Relaxed surfaces of Ag2HgGeSe3S (Cm)

Miller indices refer to the conventional cell with roughly a = 8.4 Å, b = 8.5 Å, c = 7.3 Å, beta = 125.0°. A slab's termination, or an adsorbate's site, needn't be the most stable one. Unless it was free, the lattice is the bulk crystal's, which may come from another functional.

A (010) slab with CO added as an adsorbate (Ag6CGe3Hg3OS3Se9), relaxed in r2SCAN+rVV10 with the first 14 atoms held:
26
Lattice="7.1622 0 0 -2.5163 6.7832 0 0 0 26.3677" pbc="T T F"
Se 2.626 0.719 5.739
Ag 0.404 0.499 6.718
Se 1.463 4.323 7.448
Ge 1.129 6.751 7.641
S 5.612 0.981 7.926
Hg -0.747 3.744 8.444
Ag 4.492 6.593 9.615
Se 2.4 0.511 9.653
Ag 1.927 3.115 9.786
Se 4.539 3.983 10.112
Hg 3.633 0.05 11.934
Se 6.166 0.889 11.934
Ge 5.927 3.252 11.934
S 0.868 4.004 11.934
Se 4.594 3.976 13.795
Se 2.333 0.562 14.119
Ag 1.957 3.195 14.094
Ag 4.403 6.618 14.287
Hg -0.76 3.321 15.543
Ge 0.991 6.778 16.128
S 5.633 0.827 16.204
Se 1.391 4.377 16.41
Ag 4.881 6.136 17.224
Se 2.211 0.895 17.786
C 4.62 4.289 18.118
O 4.556 3.482 18.904
